Relaxed structures: F-43m BP(100) on Ibam Ba2ZnBi2(010)

10 cells of BP(100) on 2 of Ba2ZnBi2(010), with [02-1] along [101]; the film is strained by +2.0% and −0.9% in the plane and −0.2% along its normal. The learned potential PET-MAD placed the film on the substrate, for up to three pairs of terminations. DFT then relaxed up to 6 Å on each side of the interface, with the rest of the substrate held and the rest of the film rigid, and the same atoms of each slab alone.

The interface (100 B, 32 Ba, 32 Bi, 100 P and 16 Zn atoms), relaxed in r2SCAN+rVV10:
280
Lattice="7.094 7.3039 0 -7.094 7.3039 0 0 0 64" pbc="T T F"
Ba 0.004 1.566 7.575
Ba -3.549 5.75 7.572
Ba 3.545 5.75 7.572
Ba 0.004 8.87 7.575
Bi -0.001 5.175 7.829
Bi -3.544 9.451 7.828
Bi 3.55 9.451 7.828
Bi -0.001 12.478 7.829
Zn -1.774 3.657 9.483
Zn 1.774 3.661 9.485
Zn -1.774 10.961 9.483
Zn 1.774 10.964 9.485
Bi 0.003 2.123 11.081
Bi -3.546 5.183 11.081
Bi 3.547 5.183 11.081
Bi 0.003 9.427 11.081
Ba 0 5.791 11.436
Ba -3.547 8.817 11.436
Ba 3.547 8.817 11.436
Ba 0 13.095 11.436
Ba 0 2.139 14.734
Ba -3.547 5.165 14.734
Ba 3.547 5.165 14.734
Ba 0 9.443 14.734
Bi 0 5.776 15.059
Bi -3.547 8.831 15.059
Bi 3.547 8.831 15.059
Bi 0 13.08 15.059
Zn -5.321 7.304 16.681
Zn -1.774 7.304 16.681
Zn 1.774 7.304 16.681
Zn 5.321 7.304 16.681
Bi 0 1.528 18.305
Bi -3.547 5.776 18.305
Bi 3.547 5.776 18.305
Bi 0 8.831 18.305
Ba 0 5.165 18.629
Ba -3.547 9.443 18.629
Ba 3.547 9.443 18.629
Ba 0 12.469 18.629
Ba 0 1.513 21.927
Ba -3.547 5.791 21.927
Ba 3.547 5.791 21.927
Ba 0 8.817 21.927
Bi 0 5.179 22.252
Bi -3.547 9.428 22.252
Bi 3.547 9.428 22.252
Bi 0 12.483 22.252
Zn -1.774 3.652 23.875
Zn 1.774 3.652 23.875
Zn -1.774 10.956 23.875
Zn 1.774 10.956 23.875
Bi 0 2.124 25.498
Bi -3.547 5.179 25.498
Bi 3.547 5.179 25.498
Bi 0 9.428 25.498
Ba 0 5.791 25.823
Ba -3.547 8.817 25.823
Ba 3.547 8.817 25.823
Ba 0 13.095 25.823
Ba 0.06 2.082 29.098
Ba -3.473 5.187 29.105
Ba 3.583 5.22 29.101
Ba 0.025 9.42 29.102
Bi 0.02 5.721 29.428
Bi -3.461 8.886 29.433
Bi 3.553 8.868 29.502
Bi 0.103 13.045 29.498
Zn -5.131 7.266 31.093
Zn -1.713 7.3 31.127
Zn 1.701 7.348 31.09
Zn 5.377 7.297 31.057
Bi -0.026 1.483 32.599
Bi 3.694 5.813 32.602
Ba 0.113 4.869 32.903
Bi -3.411 6.053 32.943
Bi -0.012 8.546 32.949
Ba -3.527 9.737 32.916
Ba 3.489 9.44 33.147
Ba 0.182 12.45 33.133
B 4.515 5.041 34.649
B -0.794 2.229 34.667
B 0.317 7.063 34.923
B -3.707 7.532 34.918
B 1.852 10.951 35.642
P -3.637 4.382 35.736
P -0.971 5.861 35.659
P -5.379 7.195 35.671
P 1.993 7.402 35.666
P -2.415 8.732 35.658
P 4.88 8.806 35.748
P 0.251 10.21 35.733
P -1.173 13.09 35.748
P 0.559 2.977 35.786
P 3.172 4.327 35.795
B -1.689 7.299 36.843
B 1.174 1.419 36.859
B -0.219 4.431 36.866
B -4.54 5.828 36.883
B 2.539 5.877 36.859
B 5.403 7.296 36.87
B 1.162 8.77 36.883
B -3.158 10.166 36.867
B 4.075 10.175 36.912
B -0.359 11.725 36.91
P -0.259 0.717 38.008
P -1.644 3.677 38.02
P 1.156 5.139 38.029
P -3.106 6.563 38.006
P 3.972 6.577 38.01
P -0.273 8.034 38.006
P -4.535 9.458 38.029
P 2.602 9.479 38.018
P -1.733 10.919 38.022
P 1.114 12.422 38.018
B -0.965 2.188 39.132
B 1.858 3.647 39.136
B -2.39 5.113 39.143
B 4.681 5.105 39.132
B 0.437 6.58 39.149
B -3.815 8.017 39.149
B -0.988 9.484 39.144
B 1.858 10.95 39.127
B 3.272 8.023 39.155
B 0.443 13.878 39.153
P 0.444 2.918 40.279
P -3.817 4.379 40.272
P 3.272 4.374 40.279
P -0.98 5.844 40.283
P -5.233 7.295 40.286
P 1.855 7.302 40.287
P -2.399 8.753 40.283
P 4.7 8.762 40.275
P 0.439 10.218 40.273
P -0.984 13.139 40.275
B 1.148 1.455 41.404
B -0.27 4.377 41.404
B -4.527 5.838 41.404
B 2.567 5.838 41.404
B -1.689 7.298 41.404
B 5.405 7.298 41.404
B 1.148 8.759 41.404
B -3.108 10.22 41.404
B 3.986 10.22 41.404
B -0.271 11.681 41.404
P -0.27 0.725 42.54
P -1.689 3.647 42.54
P 1.148 5.108 42.54
P -3.108 6.568 42.54
P 3.986 6.568 42.54
P -0.27 8.029 42.54
P -4.527 9.49 42.54
P 2.567 9.49 42.54
P -1.689 10.951 42.54
P 1.148 12.412 42.54
B -0.98 2.186 43.663
B 1.858 3.647 43.663
B -2.399 5.107 43.663
B 4.695 5.107 43.663
B 0.439 6.568 43.663
B -3.817 8.029 43.663
B 3.277 8.029 43.663
B -0.98 9.49 43.663
B 1.858 10.95 43.663
B 0.439 13.872 43.663
P 0.439 2.917 44.799
P -3.817 4.377 44.799
P 3.277 4.377 44.799
P -0.98 5.838 44.799
P -5.236 7.299 44.799
P 1.858 7.299 44.799
P -2.399 8.76 44.799
P 4.695 8.76 44.799
P 0.439 10.22 44.799
P -0.98 13.142 44.799
B 1.148 1.455 45.922
B -0.27 4.377 45.922
B -4.527 5.838 45.922
B 2.567 5.838 45.922
B -1.689 7.298 45.922
B 5.405 7.298 45.922
B 1.148 8.759 45.922
B -3.108 10.22 45.922
B 3.986 10.22 45.922
B -0.271 11.681 45.922
P -0.27 0.725 47.059
P -1.689 3.647 47.059
P 1.148 5.108 47.059
P -3.108 6.568 47.059
P 3.986 6.568 47.059
P -0.27 8.029 47.059
P -4.527 9.49 47.059
P 2.567 9.49 47.059
P -1.689 10.951 47.059
P 1.148 12.412 47.059
B -0.98 2.186 48.181
B 1.858 3.647 48.181
B -2.399 5.107 48.181
B 4.695 5.107 48.181
B 0.439 6.568 48.181
B -3.817 8.029 48.181
B 3.277 8.029 48.181
B -0.98 9.49 48.181
B 1.858 10.95 48.181
B 0.439 13.872 48.181
P 0.439 2.917 49.318
P -3.817 4.377 49.318
P 3.277 4.377 49.318
P -0.98 5.838 49.318
P -5.236 7.299 49.318
P 1.858 7.299 49.318
P -2.399 8.76 49.318
P 4.695 8.76 49.318
P 0.439 10.22 49.318
P -0.98 13.142 49.318
B 1.148 1.455 50.441
B -0.27 4.377 50.441
B -4.527 5.838 50.441
B 2.567 5.838 50.441
B -1.689 7.298 50.441
B 5.405 7.298 50.441
B 1.148 8.759 50.441
B -3.108 10.22 50.441
B 3.986 10.22 50.441
B -0.271 11.681 50.441
P -0.27 0.725 51.577
P -1.689 3.647 51.577
P 1.148 5.108 51.577
P -3.108 6.568 51.577
P 3.986 6.568 51.577
P -0.27 8.029 51.577
P -4.527 9.49 51.577
P 2.567 9.49 51.577
P -1.689 10.951 51.577
P 1.148 12.412 51.577
B -0.979 2.186 52.694
B 1.858 3.646 52.699
B -2.398 5.107 52.699
B 4.696 5.108 52.694
B 0.439 6.569 52.694
B -3.817 8.03 52.694
B 3.277 8.028 52.699
B -0.98 9.489 52.699
B 1.858 10.951 52.694
B 0.439 13.872 52.699
P 0.434 2.912 53.827
P -3.822 4.372 53.827
P 3.282 4.382 53.825
P -0.975 5.842 53.825
P -5.231 7.303 53.825
P 1.853 7.294 53.827
P -2.403 8.755 53.827
P 4.7 8.764 53.825
P 0.444 10.225 53.825
P -0.984 13.137 53.827
B 1.148 1.455 54.962
B -0.27 4.378 54.96
B -4.527 5.839 54.96
B 2.567 5.837 54.962
B -1.689 7.298 54.962
B 5.405 7.3 54.96
B 1.149 8.761 54.96
B -3.108 10.221 54.96
B 3.986 10.219 54.962
B -0.27 11.68 54.962
P -0.33 0.839 56.163
P -1.633 3.533 56.164
P 1.089 5.222 56.163
P 4.042 6.454 56.164
P -3.168 6.682 56.163
P -0.214 7.915 56.164
P -4.47 9.376 56.164
P 2.508 9.604 56.163
P -1.749 11.065 56.163
P 1.205 12.297 56.164
B 1.852 3.645 56.425
B -2.404 5.106 56.425
B 3.271 8.028 56.425
B -0.985 9.488 56.425
B 0.434 13.871 56.425

The strained slab of F-43m BP(100) alone (100 B and 100 P atoms), relaxed in r2SCAN+rVV10:
200
Lattice="7.094 7.3039 0 -7.094 7.3039 0 0 0 34.56" pbc="T T F"
B -0.962 2.184 6.833
B 4.712 5.107 6.833
B 0.457 6.567 6.833
B -3.8 8.028 6.833
B 1.875 10.949 6.833
P 0.594 2.985 7.013
P 3.156 4.306 7.014
P -3.663 4.446 7.013
P -1.1 5.766 7.014
P -5.356 7.227 7.013
P 2.013 7.367 7.013
P 4.576 8.687 7.014
P -2.244 8.829 7.013
P 0.319 10.148 7.014
P -0.825 13.211 7.013
B 1.165 1.453 8.241
B -0.253 4.375 8.243
B -4.51 5.836 8.242
B 2.584 5.837 8.241
B -1.672 7.297 8.24
B 5.421 7.297 8.243
B 1.165 8.757 8.243
B -3.091 10.219 8.243
B 4.003 10.218 8.24
B -0.254 11.679 8.24
P -0.253 0.72 9.373
P -1.673 3.648 9.373
P 1.167 5.103 9.373
P -3.09 6.563 9.372
P 4.002 6.57 9.374
P -0.255 8.03 9.373
P -4.511 9.492 9.373
P 2.585 9.485 9.372
P -1.671 10.946 9.373
P 1.164 12.413 9.372
B -0.963 2.184 10.496
B 1.874 3.645 10.5
B -2.382 5.106 10.5
B 4.712 5.105 10.497
B 0.456 6.566 10.496
B -3.801 8.027 10.495
B 3.293 8.028 10.5
B -0.963 9.488 10.5
B 1.875 10.949 10.495
B 0.456 13.87 10.5
P 0.455 2.914 11.634
P -3.801 4.375 11.634
P 3.293 4.375 11.635
P -0.963 5.836 11.634
P -5.219 7.297 11.634
P 1.875 7.297 11.634
P -2.383 8.758 11.634
P 4.713 8.757 11.635
P 0.457 10.218 11.634
P -0.964 13.14 11.634
B 1.165 1.454 12.76
B -0.254 4.375 12.76
B -4.51 5.836 12.76
B 2.584 5.836 12.76
B -1.672 7.297 12.76
B 5.422 7.297 12.76
B 1.165 8.758 12.76
B -3.091 10.218 12.76
B 4.003 10.218 12.76
B -0.254 11.679 12.76
P -0.254 0.724 13.896
P -1.672 3.645 13.896
P 1.165 5.106 13.896
P -3.091 6.567 13.896
P 4.003 6.567 13.896
P -0.254 8.027 13.896
P -4.51 9.488 13.896
P 2.584 9.488 13.896
P -1.672 10.949 13.896
P 1.165 12.41 13.896
B -0.963 2.184 15.019
B 1.875 3.645 15.019
B -2.382 5.106 15.019
B 4.712 5.105 15.019
B 0.456 6.566 15.019
B -3.801 8.027 15.019
B 3.293 8.027 15.019
B -0.963 9.488 15.019
B 1.875 10.949 15.019
B 0.456 13.87 15.019
P 0.456 2.915 16.155
P -3.801 4.376 16.155
P 3.293 4.376 16.155
P -0.963 5.836 16.155
P -5.219 7.297 16.155
P 1.875 7.297 16.155
P -2.382 8.758 16.155
P 4.712 8.758 16.155
P 0.456 10.219 16.155
P -0.963 13.14 16.155
B 1.165 1.454 17.278
B -0.254 4.375 17.278
B -4.51 5.836 17.278
B 2.584 5.836 17.278
B -1.672 7.297 17.278
B 5.422 7.297 17.278
B 1.165 8.758 17.278
B -3.091 10.218 17.278
B 4.003 10.218 17.278
B -0.254 11.679 17.278
P -0.254 0.724 18.414
P -1.672 3.645 18.414
P 1.165 5.106 18.414
P -3.091 6.567 18.414
P 4.003 6.567 18.414
P -0.254 8.027 18.414
P -4.51 9.488 18.414
P 2.584 9.488 18.414
P -1.672 10.949 18.414
P 1.165 12.41 18.414
B -0.963 2.184 19.537
B 1.875 3.645 19.537
B -2.382 5.106 19.537
B 4.712 5.105 19.537
B 0.456 6.566 19.537
B -3.801 8.027 19.537
B 3.293 8.027 19.537
B -0.963 9.488 19.537
B 1.875 10.949 19.537
B 0.456 13.87 19.537
P 0.456 2.915 20.673
P -3.801 4.376 20.673
P 3.293 4.376 20.673
P -0.963 5.836 20.673
P -5.219 7.297 20.673
P 1.875 7.297 20.673
P -2.382 8.758 20.673
P 4.712 8.758 20.673
P 0.456 10.219 20.673
P -0.963 13.14 20.673
B 1.165 1.454 21.796
B -0.254 4.375 21.796
B -4.51 5.836 21.796
B 2.584 5.836 21.796
B -1.672 7.297 21.796
B 5.422 7.297 21.796
B 1.165 8.758 21.796
B -3.091 10.218 21.796
B 4.003 10.218 21.796
B -0.254 11.679 21.796
P -0.254 0.724 22.933
P -1.672 3.645 22.933
P 1.165 5.106 22.933
P -3.091 6.567 22.933
P 4.003 6.567 22.933
P -0.254 8.027 22.933
P -4.51 9.488 22.933
P 2.584 9.488 22.933
P -1.672 10.949 22.933
P 1.165 12.41 22.933
B -0.962 2.185 24.05
B 1.875 3.644 24.054
B -2.382 5.105 24.054
B 4.713 5.106 24.05
B 0.456 6.567 24.05
B -3.8 8.028 24.05
B 3.294 8.027 24.054
B -0.963 9.488 24.054
B 1.875 10.949 24.05
B 0.456 13.87 24.054
P 0.451 2.91 25.183
P -3.805 4.371 25.183
P 3.299 4.38 25.181
P -0.958 5.841 25.181
P -5.214 7.301 25.181
P 1.87 7.292 25.183
P -2.386 8.753 25.183
P 4.717 8.762 25.181
P 0.461 10.223 25.181
P -0.967 13.135 25.183
B 1.165 1.453 26.318
B -0.253 4.376 26.316
B -4.51 5.837 26.316
B 2.584 5.835 26.318
B -1.672 7.296 26.318
B 5.422 7.298 26.316
B 1.165 8.759 26.316
B -3.091 10.22 26.316
B 4.003 10.218 26.318
B -0.253 11.678 26.318
P -0.313 0.838 27.519
P -1.616 3.531 27.52
P 1.106 5.22 27.519
P 4.059 6.452 27.52
P -3.151 6.681 27.519
P -0.197 7.913 27.52
P -4.454 9.374 27.52
P 2.524 9.602 27.519
P -1.732 11.063 27.519
P 1.222 12.296 27.52
B 1.869 3.644 27.781
B -2.387 5.104 27.781
B 3.288 8.026 27.781
B -0.968 9.487 27.781
B 0.451 13.869 27.781

The strained slab of F-43m BP(100) alone (100 B and 100 P atoms), relaxed in r2SCAN+rVV10:
200
Lattice="7.094 7.3039 0 -7.094 7.3039 0 0 0 36" pbc="T T F"
P 0.769 1.809 6.602
P 2.187 6.191 6.601
P -2.069 7.652 6.601
P 3.606 10.573 6.602
P -0.65 12.034 6.601
B 0.761 3.128 7.91
B -3.495 4.589 7.91
B 3.22 5.375 7.902
B -1.036 6.837 7.903
B 2.18 7.511 7.909
B -5.292 8.297 7.903
B -2.076 8.972 7.909
B 4.64 9.757 7.902
B 0.383 11.218 7.902
B -0.657 13.354 7.909
P -0.869 2.857 8.936
P 2.03 4.201 8.915
P -2.226 5.662 8.915
P 4.806 5.779 8.935
P -6.483 7.123 8.915
P 0.55 7.24 8.936
P 3.449 8.584 8.915
P -3.707 8.7 8.937
P -0.807 10.044 8.915
P 1.968 11.622 8.935
B -0.146 1.328 10.041
B 1.273 5.71 10.041
B -2.984 7.17 10.041
B 2.691 10.092 10.04
B -1.565 11.553 10.04
B -1.496 4.289 10.118
B 4.178 7.21 10.117
B -0.078 8.671 10.118
B -4.334 10.132 10.118
B 1.341 13.053 10.117
P 1.298 2.073 11.194
P -2.959 3.534 11.194
P -0.103 5.004 11.241
P -4.361 6.465 11.241
P 2.717 6.455 11.194
P -1.539 7.916 11.194
P 5.571 7.925 11.24
P 1.316 9.385 11.241
P -2.94 10.846 11.241
P -0.121 12.298 11.194
B 0.601 3.531 12.342
B -3.656 4.992 12.341
B 3.433 5.006 12.342
B -0.824 6.468 12.342
B -5.081 7.929 12.342
B 2.02 7.913 12.342
B -2.237 9.374 12.342
B 4.851 9.39 12.341
B 0.595 10.85 12.342
B -0.818 13.757 12.342
P -0.821 2.807 13.478
P 2.016 4.268 13.478
P -2.24 5.729 13.478
P 4.854 5.729 13.478
P -6.497 7.189 13.478
P 0.598 7.189 13.478
P -3.659 8.65 13.478
P 3.435 8.65 13.478
P -0.821 10.111 13.478
P 2.016 11.572 13.478
B -0.112 1.346 14.601
B 2.726 2.807 14.601
B -1.531 4.268 14.601
B 1.307 5.728 14.601
B -2.949 7.189 14.601
B 4.144 7.189 14.601
B -0.112 8.65 14.601
B 2.726 10.111 14.601
B -1.531 11.571 14.601
B 1.307 13.032 14.601
P 1.307 2.077 15.737
P -2.95 3.538 15.737
P -0.112 4.998 15.737
P -4.368 6.459 15.737
P 2.726 6.459 15.737
P -1.531 7.92 15.737
P 5.563 7.92 15.737
P 1.307 9.381 15.737
P -2.949 10.841 15.737
P -0.112 12.302 15.737
B 0.598 3.537 16.86
B -3.659 4.998 16.86
B 3.435 4.998 16.86
B -0.821 6.459 16.86
B 6.273 6.459 16.86
B -5.078 7.919 16.86
B 2.016 7.919 16.86
B -2.24 9.38 16.86
B 4.854 9.38 16.86
B 0.598 10.841 16.86
P -0.821 2.807 17.997
P 2.016 4.268 17.997
P -2.24 5.729 17.997
P 4.854 5.729 17.997
P -6.497 7.189 17.997
P 0.598 7.189 17.997
P -3.659 8.65 17.997
P 3.435 8.65 17.997
P -0.821 10.111 17.997
P 2.016 11.572 17.997
B -0.112 1.346 19.119
B 2.726 2.807 19.119
B -1.531 4.268 19.119
B 1.307 5.728 19.119
B -2.949 7.189 19.119
B 4.144 7.189 19.119
B -0.112 8.65 19.119
B 2.726 10.111 19.119
B -1.531 11.571 19.119
B 1.307 13.032 19.119
P 1.307 2.077 20.256
P -2.95 3.538 20.256
P -0.112 4.998 20.256
P -4.368 6.459 20.256
P 2.726 6.459 20.256
P -1.531 7.92 20.256
P 5.563 7.92 20.256
P 1.307 9.381 20.256
P -2.949 10.841 20.256
P -0.112 12.302 20.256
B 0.598 3.537 21.379
B -3.659 4.998 21.379
B 3.435 4.998 21.379
B -0.821 6.459 21.379
B 6.273 6.459 21.379
B -5.078 7.919 21.379
B 2.016 7.919 21.379
B -2.24 9.38 21.379
B 4.854 9.38 21.379
B 0.598 10.841 21.379
P -0.821 2.807 22.515
P 2.016 4.268 22.515
P -2.24 5.729 22.515
P 4.854 5.729 22.515
P -6.497 7.189 22.515
P 0.598 7.189 22.515
P -3.659 8.65 22.515
P 3.435 8.65 22.515
P -0.821 10.111 22.515
P 2.016 11.572 22.515
B -0.112 1.346 23.638
B 2.726 2.807 23.638
B -1.531 4.268 23.638
B 1.307 5.728 23.638
B -2.949 7.189 23.638
B 4.144 7.189 23.638
B -0.112 8.65 23.638
B 2.726 10.111 23.638
B -1.531 11.571 23.638
B 1.307 13.032 23.638
P 1.306 2.078 24.753
P -2.951 3.539 24.753
P -0.113 5 24.791
P -4.369 6.461 24.791
P 2.725 6.46 24.753
P -1.532 7.921 24.753
P 5.562 7.922 24.791
P 1.306 9.383 24.791
P -2.95 10.844 24.791
P -0.113 12.303 24.753
B 0.613 3.498 25.892
B -3.643 4.958 25.892
B 3.415 5.039 25.894
B -0.842 6.5 25.894
B 2.032 7.88 25.892
B -5.098 7.961 25.894
B -2.224 9.341 25.892
B 4.834 9.421 25.894
B 0.577 10.882 25.894
B -0.805 13.723 25.892
P 2.013 4.268 27.041
P -2.243 5.728 27.041
P -6.499 7.189 27.041
P 3.432 8.65 27.041
P -0.824 10.111 27.041
P -0.824 2.81 27.061
P 4.851 5.731 27.061
P 0.595 7.192 27.061
P -3.661 8.653 27.061
P 2.014 11.575 27.061
B -0.528 1.136 28.016
B -1.118 4.484 28.019
B 0.891 5.518 28.016
B -5.374 5.945 28.019
B -3.366 6.979 28.016
B 4.557 7.405 28.019
B 0.301 8.866 28.019
B 2.309 9.9 28.016
B -3.956 10.327 28.019
B -1.947 11.361 28.016
P -0.116 5.006 29.489
P -4.373 6.467 29.489
P 5.559 7.928 29.489
P 1.303 9.389 29.489
P -2.954 10.85 29.489
